Relaxed surfaces of YbHgP2Sn2 (P-3m1)

Miller indices refer to the conventional cell with roughly a = 4.0 Å, c = 10.7 Å. A slab's termination, or an adsorbate's site, needn't be the most stable one. Unless it was free, the lattice is the bulk crystal's, which may come from another functional.

A (0001) slab (1 Hg, 2 P, 2 Sn and 1 Yb atoms), relaxed in r2SCAN+rVV10 with the first 2 atoms held:
6
Lattice="3.9807 0 0 -1.9904 3.4474 0 0 0 23.6429" pbc="T T F"
Yb 0 0 10.718
P 0 2.298 12.389
Sn 0 2.298 7.623
P 1.99 1.149 9.036
Sn 1.99 1.149 13.801
Hg 0 0 16.431

A (01-12) slab (5 Hg, 10 P, 10 Sn and 5 Yb atoms), relaxed in r2SCAN+rVV10 with the first 6 atoms held:
30
Lattice="3.9807 0 0 0 12.6535 0 0 0 27.2809" pbc="T T F"
Sn 1.99 10.682 13.401
Yb 1.99 1.878 13.64
Hg 0 8.205 13.64
P 0 12.504 13.588
P 0 3.906 13.693
Sn 1.99 5.728 13.88
Sn 1.99 7.074 7.362
Hg 0 4.469 7.799
P 0 8.772 7.824
P 0 0.064 7.93
Sn 1.99 1.799 8.031
Yb 1.99 10.772 7.998
Hg 1.99 6.189 10.221
Sn 0 8.763 10.459
Yb 0 0.022 10.737
P 1.99 2.064 10.768
P 1.99 10.574 10.774
Sn 0 3.871 11.044
Sn 0 12.539 16.237
P 1.99 1.693 16.513
Yb 0 3.735 16.544
P 1.99 5.836 16.507
Sn 0 7.647 16.822
Hg 1.99 10.221 17.06
Sn 1.99 1.958 19.25
Yb 1.99 5.638 19.283
P 0 3.693 19.351
P 0 7.638 19.457
Hg 0 11.941 19.482
Sn 1.99 9.336 19.919

A (01-14) slab (5 Hg, 10 P, 10 Sn and 5 Yb atoms), relaxed in r2SCAN+rVV10 with the first 13 atoms held:
30
Lattice="3.9807 0 0 0 17.399 0 0 0 26.8049" pbc="T T F"
P 0 0.802 11.4
Sn 0 9.175 11.824
Sn 1.99 16.421 11.83
P 1.99 7.395 12.254
Yb 0 5.464 12.878
Hg 0 14.164 12.878
P 1.99 3.534 13.502
Sn 0 1.754 13.932
Sn 1.99 11.907 13.927
P 0 10.127 14.356
Yb 1.99 8.197 14.98
Hg 1.99 16.896 14.98
P 0 6.267 15.604
Sn 0 3.549 7.6
P 1.99 1.871 8.088
Yb 0 0.043 8.757
P 1.99 15.474 9.337
Sn 1.99 6.443 9.723
Sn 0 13.862 10.027
P 0 4.691 10.14
Hg 1.99 11.402 10.4
Yb 1.99 2.769 10.747
Sn 0 14.497 15.724
Sn 1.99 4.512 16.023
P 1.99 12.871 16.392
Yb 0 10.907 16.99
Hg 0 1.041 17.185
P 1.99 9.076 17.651
Sn 0 7.395 18.144
Hg 1.99 2.675 19

A (01-15) slab (6 Hg, 12 P, 12 Sn and 6 Yb atoms), relaxed in r2SCAN+rVV10 with the first 15 atoms held:
36
Lattice="3.9807 0 0 -1.9904 20.2407 0 0 0 28.4195" pbc="T T F"
P 1.99 7.726 11.847
Sn 0 19.595 12.294
Yb 0 5.872 12.668
Sn 1.99 12.389 13.041
P 1.99 4.017 13.489
Hg 1.99 17.46 13.571
P 0 10.662 13.654
Sn 0 2.291 14.101
Yb 1.99 8.807 14.475
Sn 0 15.324 14.848
P 0 6.953 15.296
Hg 1.99 0.155 15.378
P 1.99 13.598 15.461
Sn 1.99 5.226 15.908
Yb 0 11.743 16.282
Sn 0 3.427 7.63
P 1.99 1.816 8.3
Yb 0 0.091 9.196
Sn 1.99 6.52 9.423
P 0 18.43 9.908
P 0 4.832 10.034
Yb 1.99 2.991 10.841
Sn 1.99 16.887 10.763
Sn 0 9.45 11.255
Hg 0 14.481 11.429
P 0 1.137 11.762
Sn 1.99 18.088 16.371
P 1.99 9.879 17.103
P 0 16.53 17.2
Hg 0 2.998 17.605
Sn 0 8.189 17.704
Yb 1.99 14.644 18.001
P 0 12.886 18.849
Hg 1.991 5.241 19.222
Sn 1.99 11.268 19.516
Hg 0 6.995 20.949

A (01-11) slab (5 Hg, 10 P, 10 Sn and 5 Yb atoms), relaxed in r2SCAN+rVV10 with the first 13 atoms held:
30
Lattice="3.9807 0 0 -1.9904 11.156 0 0 0 31.2225" pbc="T T F"
Yb 1.99 1.065 12.538
P 0 3.01 13.114
Sn 1.99 4.722 13.767
Hg 0 7.176 14.177
Sn 1.99 9.63 14.588
P 1.99 0.186 15.24
Yb 0 2.131 15.817
P 1.99 4.075 16.393
Sn 0 5.787 17.045
Hg 1.99 8.241 17.456
Sn 0 10.696 17.867
P 0 1.251 18.519
Yb 1.99 3.196 19.095
Hg 0 4.78 7.394
Sn 1.99 7.746 7.809
P 0 9.253 8.704
Yb 0 0.01 9.372
P 1.99 1.928 9.839
Hg 1.99 6.076 10.258
Sn 0 3.548 10.484
Sn 0 8.546 11.258
P 1.99 10.212 11.998
P 0 5.206 19.617
Sn 1.99 6.891 20.33
Sn 0 0.76 21.163
Hg 0 9.391 21.184
P 1.99 2.387 21.798
Yb 0 4.315 22.247
P 1.99 6.246 22.898
Sn 0 7.81 23.659

A (01-13) slab (5 Hg, 10 P, 10 Sn and 5 Yb atoms), relaxed in r2SCAN+rVV10 with the first 10 atoms held:
30
Lattice="3.9807 0 0 -1.9904 14.8167 0 0 0 26.8654" pbc="T T F"
Hg 1.99 11.018 11.84
Sn 0 8.635 12.557
P 1.99 6.812 12.73
Yb 0 4.813 13.074
P 1.99 2.814 13.418
Sn 0 0.99 13.59
Hg 0 13.424 14.308
Sn 1.99 11.042 15.026
P 0 9.218 15.199
Yb 1.99 7.219 15.542
Sn 0 3.568 7.608
P 1.991 1.833 7.867
Yb 1.991 14.762 8.33
Sn 1.991 10.99 8.724
P 0 12.739 8.731
Hg 0 8.613 9.374
Sn 1.99 6.156 10.097
P 0 4.366 10.273
Yb 1.991 2.41 10.608
P 0 0.405 11.061
Sn 0 13.437 11.281
P 0 5.217 15.899
Sn 1.99 3.423 16.021
Sn 0 13.413 17.236
Hg 0 1.158 17.52
P 1.99 11.692 17.6
Yb 0 9.638 17.909
P 1.99 7.727 18.315
Sn 0 5.995 18.565
Hg 1.99 2.937 19.329

A (11-24) slab (7 Hg, 14 P, 14 Sn and 7 Yb atoms), relaxed in r2SCAN+rVV10:
42
Lattice="6.8948 0 0 0 13.2649 0 0 0 26.7985" pbc="T T F"
P 1.261 6.235 7.713
Sn 2.279 4.017 8.266
Hg 3.081 0.692 8.57
Yb 3.443 7.289 8.814
Sn 4.032 10.706 8.988
P 4.555 4.844 9.306
P 5.642 8.779 9.821
Sn 5.714 2.589 9.87
Hg 6.393 12.573 9.89
Yb 6.887 6.162 10.097
Sn 1.103 9.801 10.631
P 1.125 3.586 10.797
P 2.251 7.494 11.361
Sn 2.229 1.3 11.552
Hg 3.478 11.602 11.729
Yb 3.415 4.904 11.834
Sn 4.579 8.528 12.195
P 4.589 2.363 12.32
P 5.765 6.211 12.802
Sn 5.777 0.085 13.065
Yb 0 3.708 13.399
Hg 0 10.341 13.399
Sn 1.118 7.331 13.733
P 1.13 1.205 13.996
P 2.305 5.053 14.479
Sn 2.316 12.154 14.603
Yb 3.48 2.512 14.964
Hg 3.417 9.079 15.07
Sn 4.665 6.117 15.246
P 4.643 13.187 15.437
P 5.77 3.83 16.001
Sn 5.792 10.88 16.168
Yb 0.008 1.254 16.701
Sn 1.181 4.828 16.928
Hg 0.502 8.108 16.909
P 1.253 11.902 16.978
P 2.34 2.572 17.493
Sn 2.863 9.975 17.811
Yb 3.452 0.127 17.985
Hg 3.814 6.724 18.229
Sn 4.616 3.399 18.533
P 5.634 1.181 19.085

A (10-10) slab (5 Hg, 10 P, 10 Sn and 5 Yb atoms), relaxed in r2SCAN+rVV10:
30
Lattice="3.9807 0 0 0 10.61 0 0 0 33.6261" pbc="T T F"
Sn 1.99 7.302 7.662
P 0 8.6 8.824
Hg 1.99 5.187 9.777
Yb 1.99 10.327 9.952
P 0 1.469 10.879
Sn 0 7.433 11.204
Sn 1.99 2.893 11.859
P 1.99 8.837 12.299
Yb 0 0.021 13.337
Hg 0 5.101 13.262
P 1.99 1.696 14.441
Sn 1.99 7.488 14.626
Sn 0 3.082 15.593
P 0 8.933 15.695
Yb 1.99 0 16.813
Hg 1.99 5.305 16.813
P 0 1.677 17.931
Sn 0 7.528 18.033
Sn 1.99 3.122 19
P 1.99 8.914 19.185
Yb 0 10.589 20.289
Hg 0 5.509 20.365
P 1.99 1.773 21.328
Sn 1.99 7.717 21.767
Sn 0 3.177 22.422
P 0 9.141 22.747
Yb 1.99 0.283 23.674
Hg 1.99 5.423 23.849
P 0 2.01 24.802
Sn 1.99 3.308 25.964

A (01-11) slab (10 Hg, 20 P, 20 Sn and 10 Yb atoms), relaxed in r2SCAN+rVV10 with the first 26 atoms held:
60
Lattice="3.9807 0 0 0 22.3121 0 0 0 31.6334" pbc="T T F"
Yb 1.99 1.065 12.538
Yb 0 12.221 12.538
P 0 3.01 13.114
P 1.99 14.166 13.114
Sn 1.99 4.722 13.767
Sn 0 15.878 13.767
Hg 0 7.176 14.177
Hg 1.99 18.332 14.177
Sn 1.99 9.63 14.588
Sn 0 20.786 14.588
P 1.99 0.186 15.24
P 0 11.342 15.24
Yb 0 2.131 15.817
Yb 1.99 13.287 15.817
P 1.99 4.075 16.393
P 0 15.231 16.393
Sn 0 5.787 17.045
Sn 1.99 16.943 17.045
Hg 1.99 8.241 17.456
Hg 0 19.397 17.456
Sn 0 10.696 17.867
Sn 1.99 21.852 17.867
P 0 1.251 18.519
P 1.99 12.407 18.519
Yb 1.99 3.196 19.095
Yb 0 14.352 19.095
Hg 0 4.768 7.391
Sn 1.99 7.718 7.813
Sn 0 18.787 7.968
P 0 9.22 8.714
P 1.99 20.35 8.734
Yb 1.99 11.134 9.381
Yb 0 22.284 9.38
P 1.99 1.9 9.833
P 0 13.054 9.842
Hg 1.99 6.066 10.275
Hg 0 17.201 10.44
Sn 0 3.526 10.47
Sn 1.99 14.677 10.479
Sn 0 8.533 11.27
Sn 1.99 19.692 11.297
P 1.99 10.202 12.004
P 0 21.374 12.012
P 0 5.199 19.621
P 1.99 16.372 19.629
Sn 1.99 6.881 20.337
Sn 0 18.04 20.363
Sn 0 0.736 21.163
Hg 0 9.373 21.193
Sn 1.99 11.896 21.154
Hg 1.99 20.507 21.359
P 1.99 2.361 21.8
P 0 13.52 21.792
Yb 0 4.289 22.254
Yb 1.99 15.439 22.253
P 1.99 6.223 22.9
P 0 17.353 22.919
Sn 0 7.786 23.666
Sn 1.99 18.855 23.821
Hg 0 21.805 24.242

A (11-26) slab (8 Hg, 16 P, 16 Sn and 8 Yb atoms), relaxed in r2SCAN+rVV10 with the first 24 atoms held:
48
Lattice="6.8948 0 0 0 15.9746 0 0 0 27.0652" pbc="T T F"
Sn 4.597 12.08 11.258
P 5.746 9.645 11.513
Yb 0 7.047 11.586
Hg 3.447 15.034 11.586
P 1.149 4.449 11.658
Sn 2.298 2.014 11.914
Sn 1.149 10.592 12.58
P 2.298 8.157 12.835
Yb 3.447 5.559 12.908
Hg 0 13.546 12.908
P 4.597 2.961 12.98
Sn 5.746 0.526 13.236
Sn 4.597 9.105 13.902
Yb 0 4.071 14.23
P 5.746 6.669 14.157
Hg 3.447 12.058 14.23
P 1.149 1.473 14.302
Sn 2.298 15.012 14.558
Sn 1.149 7.617 15.224
P 2.298 5.181 15.479
Yb 3.447 2.583 15.552
Hg 0 10.57 15.552
P 4.597 15.96 15.624
Sn 5.746 13.524 15.88
P 4.735 9.099 7.826
Sn 5.731 6.795 7.934
Hg 1.525 1.969 8.395
Yb 0.059 9.923 9.004
Hg 4.33 0.79 9.076
P 1.141 7.437 9.098
Sn 2.302 5.132 9.267
Sn 0.385 13.197 10.006
Yb 3.45 8.604 10.15
P 2.216 11.244 10.272
Hg 0.147 0.175 10.354
P 4.586 5.985 10.378
Sn 5.732 3.584 10.587
Sn 4.616 6.048 16.548
P 5.764 3.64 16.757
Hg 3.374 9.297 16.822
P 1.23 14.361 16.864
Yb 0.001 1.031 16.983
Sn 3.016 12.376 17.103
Sn 1.151 4.512 17.885
P 2.305 2.195 18.037
Yb 3.384 15.679 18.131
Sn 4.613 2.827 19.197
P 5.608 0.521 19.301

A (11-20) slab (6 Hg, 12 P, 12 Sn and 6 Yb atoms), relaxed in r2SCAN+rVV10:
36
Lattice="6.8948 0 0 0 10.61 0 0 0 25.1918" pbc="T T F"
Hg 0 5.305 7.335
Sn 4.527 2.698 7.417
Sn 2.368 7.912 7.417
P 2.219 1.579 7.651
P 4.676 9.031 7.651
Yb 0 0 7.764
Hg 3.447 5.305 8.339
Sn 1.188 3.024 9.508
Sn 5.706 7.586 9.508
Yb 3.447 0 9.602
P 5.723 1.725 9.658
P 1.171 8.885 9.658
Hg 0 5.305 11.408
Yb 0 0 11.615
P 2.278 1.718 11.628
Sn 4.579 3.123 11.6
Sn 2.316 7.487 11.6
P 4.617 8.892 11.628
Yb 3.447 0 13.577
P 5.725 1.718 13.563
Sn 1.131 3.123 13.592
Sn 5.763 7.487 13.592
P 1.17 8.892 13.563
Hg 3.447 5.305 13.784
P 2.276 1.725 15.534
P 4.619 8.885 15.534
Yb 0 0 15.59
Sn 4.636 3.024 15.684
Sn 2.259 7.586 15.684
Hg 0 5.305 16.853
Yb 3.447 0 17.428
P 5.666 1.579 17.541
P 1.228 9.031 17.541
Sn 1.08 2.698 17.774
Sn 5.815 7.912 17.774
Hg 3.447 5.305 17.857

A (11-27) slab (9 Hg, 18 P, 18 Sn and 9 Yb atoms), relaxed in r2SCAN+rVV10 with the first 24 atoms held:
54
Lattice="6.8948 0 0 3.4474 17.5125 0 0 0 28.0255" pbc="T T F"
P 1.149 3.832 11.717
Sn 2.298 1.384 11.788
Yb 6.895 6.428 11.841
Sn 4.597 11.472 11.893
P 5.746 9.024 11.964
Hg 3.447 14.393 12.443
P 4.597 2.248 12.922
Yb 3.447 4.845 13.046
Sn 9.193 17.313 12.994
Sn 8.044 9.888 13.099
P 2.298 7.441 13.17
Hg 6.895 12.809 13.649
P 1.149 0.665 14.128
Sn 5.746 15.73 14.199
Yb 6.895 3.261 14.252
Sn 4.597 8.305 14.305
P 5.746 5.857 14.376
Hg 3.447 11.226 14.855
P 8.044 16.594 15.334
Sn 9.193 14.146 15.405
Yb 3.447 1.678 15.458
Sn 8.044 6.721 15.511
P 2.298 4.274 15.582
Hg 6.895 9.642 16.061
Sn 5.744 6.446 8.175
P 4.744 8.749 8.244
Hg 1.413 1.329 8.492
Hg 4.736 0.133 9.163
Sn 2.295 4.672 9.369
P 8.041 6.997 9.393
Yb 6.96 9.487 9.485
Hg 4.094 16.248 10.05
Yb 3.455 8.08 10.52
Sn 5.732 3.058 10.583
P 4.586 5.444 10.552
P 2.222 10.7 10.844
Sn 7.3 12.697 10.775
Hg 7.024 15.687 11.213
Sn 5.867 12.612 16.478
P 4.614 14.991 16.455
Yb 6.912 0.109 16.66
Sn 4.601 5.125 16.703
P 5.76 2.679 16.766
Hg 3.305 8.365 17.2
Sn 3.157 11.377 17.735
P 8.159 13.327 17.661
P 2.321 1.082 17.949
Sn 1.171 3.471 17.924
Yb 6.904 15.961 17.962
Yb 3.422 14.555 18.979
Sn 4.621 1.85 19.125
P 9.214 17.033 19.1
P 5.626 15.28 20.238
Sn 1.171 0.067 20.321

A (12-31) slab (9 Hg, 18 P, 18 Sn and 9 Yb atoms), relaxed in r2SCAN+rVV10 with the first 20 atoms held:
54
Lattice="10.532 0 0 -3.7614 10.6897 0 0 0 26.7175" pbc="T T F"
Sn 7.523 3.498 11.338
Hg -0.752 5.742 11.5
Sn 1.505 7.986 11.662
P 3.761 9.454 11.919
Yb 9.78 0.476 12.146
P 1.505 2.188 12.374
Sn 3.761 3.657 12.631
Hg 6.018 5.901 12.793
Sn -2.257 8.144 12.955
P 0 9.613 13.212
Yb 6.018 0.635 13.44
P 8.275 2.347 13.667
Sn 0 3.816 13.924
Hg 2.257 6.06 14.086
Sn 4.514 8.303 14.248
P 6.771 9.772 14.506
Yb 2.257 0.794 14.733
P 4.514 2.506 14.96
Sn 6.771 3.975 15.218
Hg -1.505 6.218 15.38
Sn 2.39 7.684 7.796
P 4.52 9.12 8.012
Yb 10.42 0.057 8.472
P 2.191 1.519 8.473
Hg -0.381 5.775 8.478
Sn -1.465 8.614 8.471
Sn 4.478 2.752 8.609
Hg 6.898 5.479 8.71
Hg 3.311 5.356 9.369
P 0.863 9.181 9.401
Yb 6.814 0.209 9.597
P 8.991 1.941 9.822
Sn 0.796 3.158 9.918
Sn 5.157 7.871 10.184
P -2.951 9.212 10.658
Yb 3.029 0.342 10.86
P 5.246 2.077 11.111
Sn 0.709 8.561 15.578
P 3.028 9.904 15.776
Yb 9.019 0.987 16.069
P 0.713 2.773 16.209
Sn 3.14 4.11 16.642
Sn -2.985 8.763 16.905
P -0.726 10.117 17.083
Yb 5.262 1.138 17.293
Hg 4.925 6.675 17.432
P 7.483 2.894 17.495
Sn -0.835 4.3 17.721
Hg 1.549 6.673 18.107
Sn 3.802 9.261 18.284
Yb 1.572 1.308 18.41
P 6.138 10.357 18.36
P 3.76 2.911 18.847
Sn 5.869 4.377 19.017

A (11-25) slab (8 Hg, 16 P, 16 Sn and 8 Yb atoms), relaxed in r2SCAN+rVV10 with the first 19 atoms held:
48
Lattice="6.8948 0 0 3.4474 14.5468 0 0 0 27.6889" pbc="T T F"
Yb 3.447 3.654 11.667
P 4.597 1.073 11.975
Sn 4.597 7.275 12.335
Hg 3.447 10.246 12.393
Sn 9.193 13.218 12.451
P 5.746 4.873 12.81
Yb 6.895 2.292 13.119
P 4.597 14.258 13.427
Sn 8.044 5.913 13.786
Hg 6.895 8.885 13.844
Sn 5.746 11.856 13.903
P 2.298 3.511 14.262
Yb 3.447 0.93 14.57
P 8.044 12.896 14.879
Sn 4.597 4.552 15.238
Hg 3.447 7.523 15.296
Sn 9.193 10.494 15.354
P 5.746 2.15 15.714
Yb 3.447 14.116 16.022
P 8.169 5.389 7.735
Sn 2.284 3.105 8.032
Hg 7.367 13.125 8.412
Yb 3.461 6.316 8.896
P 4.573 3.859 9.163
Hg 3.469 12.914 9.381
Sn 5.722 1.56 9.52
Sn 4.006 9.705 9.498
P 5.668 7.718 10.009
Yb 6.902 5.072 10.096
P 1.13 2.477 10.551
Hg 6.35 11.37 10.725
Sn 2.263 0.127 11.005
Sn 8.011 8.65 10.989
P 2.27 6.285 11.446
P 4.619 11.485 16.244
Sn 1.173 3.098 16.693
Sn 5.77 9.113 16.697
Hg 7.385 6.34 16.997
P 2.324 0.748 17.145
Yb 6.888 12.69 17.591
P 8.116 10.04 17.669
Sn 4.624 1.655 18.176
Hg 3.645 4.912 18.234
Sn 2.884 8.055 18.194
P 9.217 13.894 18.522
Yb 3.431 11.435 18.794
Sn 1.164 0.096 19.662
P 5.622 12.358 19.949

A (01-13) slab (10 Hg, 20 P, 20 Sn and 10 Yb atoms), relaxed in r2SCAN+rVV10 with the first 22 atoms held:
60
Lattice="3.9807 0 0 0 29.6333 0 0 0 27.5832" pbc="T T F"
P 0 12.818 11.667
P 1.99 27.634 11.667
Sn 1.99 10.994 11.84
Sn 0 25.811 11.84
Hg 0 8.611 12.557
Hg 1.99 23.428 12.557
Sn 1.99 6.229 13.275
Sn 0 21.046 13.275
P 0 4.405 13.448
P 1.99 19.222 13.448
Yb 1.99 2.406 13.792
Yb 0 17.223 13.792
P 0 0.407 14.135
P 1.99 15.224 14.135
Sn 0 13.4 14.308
Sn 1.99 28.217 14.308
Hg 1.99 11.018 15.026
Hg 0 25.834 15.026
Sn 0 8.635 15.744
Sn 1.99 23.452 15.744
P 1.99 6.812 15.916
P 0 21.628 15.916
Hg 0 4.267 7.541
Sn 1.99 1.226 8.284
Sn 0 16.023 8.304
P 1.99 14.289 8.535
P 0 29.124 8.527
Yb 0 12.384 8.954
Yb 1.99 27.214 8.95
Hg 1.99 6.047 9.34
P 1.99 10.326 9.273
P 0 25.173 9.295
Sn 1.99 23.419 9.458
Sn 0 8.604 9.614
Hg 0 21.017 10.06
Sn 0 3.804 10.837
Sn 1.99 18.567 10.819
P 1.99 2.013 10.953
P 0 16.776 10.989
Yb 0 0.019 11.29
Yb 1.99 14.811 11.295
Yb 0 4.793 16.294
Yb 1.99 19.635 16.289
P 1.99 2.8 16.63
P 0 17.67 16.594
Sn 0 1.008 16.746
Sn 1.99 15.879 16.764
Hg 0 13.429 17.523
Sn 0 25.842 17.969
Sn 1.99 11.027 18.126
Hg 1.99 28.399 18.243
P 0 9.273 18.288
P 1.99 24.12 18.311
Yb 1.99 7.232 18.633
Yb 0 22.062 18.629
P 1.99 20.157 19.048
P 0 5.322 19.057
Sn 1.99 3.587 19.299
Sn 0 18.423 19.279
Hg 0 0.546 20.043

A (02-23) slab (7 Hg, 14 P, 14 Sn and 7 Yb atoms), relaxed in r2SCAN+rVV10 with the first 15 atoms held:
42
Lattice="3.9807 0 0 -1.9904 23.6062 0 0 0 26.0203" pbc="T T F"
P 1.99 10.552 11.193
Yb 0 12.558 11.494
P 1.99 14.564 11.794
Sn 0 16.35 12.202
Hg 1.99 18.837 12.268
Sn 0 21.325 12.334
P 1.99 23.111 12.742
Yb 1.99 1.51 13.043
P 0 3.516 13.344
Sn 1.99 5.302 13.752
Hg 0 7.789 13.818
Sn 1.99 10.277 13.884
P 0 12.063 14.292
Yb 1.99 14.069 14.593
P 0 16.075 14.893
Sn 1.99 7.443 7.378
Hg 0 4.484 7.451
P 0 8.985 8.195
Yb 1.99 10.996 8.477
P 0 12.945 8.693
Sn 1.99 14.641 9.049
Hg 0 17.263 9.105
Sn 1.99 19.775 9.395
P 0 21.525 9.727
Yb 1.99 23.566 10.038
Hg 1.99 6.2 10.078
P 1.99 1.928 10.205
Sn 0 3.608 10.627
Sn 0 8.777 10.877
Sn 1.99 17.848 15.19
Sn 1.99 23.036 15.457
P 1.99 1.107 15.872
Hg 0 20.446 15.855
Yb 0 3.076 16.043
P 1.99 5.109 16.363
Sn 0 6.86 16.676
Hg 1.99 9.374 16.992
Sn 0 11.997 17.041
P 1.99 13.696 17.395
Yb 0 15.65 17.609
P 1.99 17.673 17.87
Sn 0 19.271 18.544

A (12-31) slab (18 Hg, 36 P, 36 Sn and 18 Yb atoms), relaxed in r2SCAN+rVV10 with the first 42 atoms held:
108
Lattice="11.3322 0 0 -4.3406 19.8698 0 0 0 26.8795" pbc="T T F"
Sn 4.299 1.677 11.338
Sn 7.795 11.612 11.338
Hg 9.162 8.739 11.5
Hg 1.326 18.674 11.5
Sn -0.803 5.865 11.662
Sn 2.693 15.8 11.662
P -0.167 3.249 11.919
P 3.329 13.184 11.919
Yb 0.699 0.551 12.146
Yb 4.195 10.486 12.146
P 5.061 7.789 12.374
P -2.776 17.724 12.374
Sn 5.697 5.173 12.631
Sn -2.139 15.108 12.631
Hg 7.064 2.299 12.793
Hg -0.772 12.234 12.793
Sn 0.595 9.36 12.955
Sn 4.091 19.295 12.955
P 1.232 6.744 13.212
P 4.727 16.679 13.212
Yb 2.097 4.047 13.44
Yb 5.593 13.982 13.44
P 2.963 1.35 13.667
P 6.459 11.285 13.667
Sn 7.095 8.668 13.924
Sn -0.741 18.603 13.924
Hg 8.463 5.795 14.086
Hg 0.626 15.73 14.086
Sn 9.83 2.921 14.248
Sn 1.994 12.856 14.248
P 10.466 0.305 14.506
P 2.63 10.24 14.506
Yb 3.496 7.542 14.733
Yb 6.992 17.477 14.733
P 4.362 4.845 14.96
P 7.857 14.78 14.96
Sn 4.998 2.229 15.218
Sn 8.494 12.164 15.218
Hg -1.471 9.29 15.38
Hg 2.025 19.225 15.38
Sn -0.104 6.417 15.542
Sn 3.392 16.351 15.542
Sn 2.151 15.04 7.743
Sn 9.851 5.15 7.875
P 10.567 2.688 8.027
P 2.76 12.542 8.02
Yb 0.063 0.124 8.478
P 4.336 7.34 8.52
Yb 3.562 9.965 8.49
P -3.63 17.338 8.481
Hg 1.171 18.221 8.459
Sn 4.214 18.419 8.501
Sn 4.587 4.774 8.619
Sn 8.078 14.765 8.578
Hg -1.604 11.771 8.732
Hg 6.394 1.519 8.764
Sn -0.123 8.73 9.147
Hg -0.389 14.985 9.266
P 0.46 6.185 9.391
P 4.027 16.003 9.395
Hg 7.375 4.949 9.46
Yb 1.394 3.509 9.598
Yb 4.931 13.358 9.589
P 2.322 0.852 9.819
P 5.821 10.727 9.833
Sn -1.633 18.126 9.915
Sn 6.304 8.137 9.995
Sn 9.209 2.452 10.22
Sn 1.38 12.416 10.195
P 1.824 9.687 10.67
P 5.346 19.592 10.666
Yb 2.782 6.987 10.811
Yb 6.299 16.9 10.851
P 3.702 4.295 11.122
P 7.225 14.229 11.097
P 0.466 3.8 15.782
P 3.989 13.733 15.757
Yb 1.392 1.128 16.028
Yb 4.909 11.041 16.068
P 5.867 8.341 16.21
P -1.996 18.306 16.213
Sn 6.311 5.613 16.685
Sn -1.518 15.577 16.66
Sn 1.387 9.892 16.885
P 1.869 7.302 17.047
Sn 4.983 19.773 16.965
P 5.368 17.176 17.061
Yb 2.76 4.671 17.291
Yb 6.297 14.519 17.281
Hg 0.316 13.079 17.419
P 3.664 2.026 17.484
P 7.231 11.844 17.489
Hg 8.08 3.044 17.614
Sn 7.813 9.299 17.733
Hg 9.294 6.258 18.148
Hg 1.297 16.51 18.116
Sn -0.387 3.264 18.301
Sn 3.104 13.254 18.261
P -0.011 0.691 18.399
Yb 4.129 8.064 18.39
P 3.355 10.689 18.359
Yb -3.704 17.904 18.402
Sn -0.864 19.48 18.379
Hg 2.18 19.677 18.421
P 4.931 5.487 18.86
P -2.876 15.341 18.853
Sn -2.16 12.879 19.005
Sn 5.54 2.988 19.136

A (02-23) slab (14 Hg, 28 P, 28 Sn and 14 Yb atoms), relaxed in r2SCAN+rVV10 with the first 30 atoms held:
84
Lattice="3.9807 0 0 0 47.2123 0 0 0 26.0863" pbc="T T F"
P 1.99 10.552 11.193
P 0 34.158 11.193
Yb 0 12.558 11.494
Yb 1.99 36.164 11.494
P 1.99 14.564 11.794
P 0 38.17 11.794
Sn 0 16.35 12.202
Sn 1.99 39.956 12.202
Hg 1.99 18.837 12.268
Sn 0 21.325 12.334
Hg 0 42.444 12.268
Sn 1.99 44.931 12.334
P 1.99 23.111 12.742
P 0 46.717 12.742
Yb 1.99 1.51 13.043
Yb 0 25.117 13.043
P 0 3.516 13.344
P 1.99 27.123 13.344
Sn 1.99 5.302 13.752
Hg 0 7.789 13.818
Sn 0 28.908 13.752
Hg 1.99 31.396 13.818
Sn 1.99 10.277 13.884
Sn 0 33.883 13.884
P 0 12.063 14.292
P 1.99 35.669 14.292
Yb 1.99 14.069 14.593
Yb 0 37.675 14.593
P 0 16.075 14.893
P 1.99 39.681 14.893
Sn 1.99 7.454 7.374
Hg 0 4.528 7.456
Sn 0 30.956 7.549
P 0 8.993 8.198
P 1.99 32.555 8.219
Yb 1.99 11.003 8.477
Yb 0 34.58 8.477
P 0 12.95 8.693
P 1.99 36.533 8.691
Sn 1.99 14.645 9.049
Sn 0 38.232 9.043
Hg 0 17.26 9.11
Hg 1.99 40.859 9.106
Sn 1.99 19.766 9.392
Sn 0 43.382 9.404
P 0 21.516 9.728
P 1.99 45.13 9.726
Yb 1.99 23.552 10.043
Yb 0 47.168 10.037
Hg 1.99 6.206 10.074
P 1.99 1.926 10.207
P 0 25.52 10.213
Hg 0 29.788 10.241
Sn 0 3.605 10.627
Sn 1.99 27.198 10.628
Sn 0 8.777 10.88
Sn 1.99 32.386 10.897
Sn 1.99 17.848 15.189
Sn 0 41.456 15.207
Sn 1.99 23.035 15.458
Sn 0 46.628 15.459
Hg 0 20.445 15.846
P 1.99 1.095 15.88
P 0 24.713 15.874
Yb 0 3.065 16.049
Yb 1.99 26.681 16.043
Hg 1.99 44.028 16.012
P 1.99 5.103 16.36
P 0 28.717 16.359
Sn 0 6.851 16.683
Sn 1.99 30.467 16.694
Hg 1.99 9.374 16.98
Sn 0 12.001 17.043
Hg 0 32.973 16.976
Sn 1.99 35.588 17.037
P 1.99 13.7 17.395
P 0 37.283 17.393
Yb 0 15.654 17.609
Yb 1.99 39.23 17.609
P 1.99 17.678 17.867
P 0 41.24 17.888
Sn 0 19.277 18.537
Hg 0 45.706 18.63
Sn 1.99 42.779 18.713
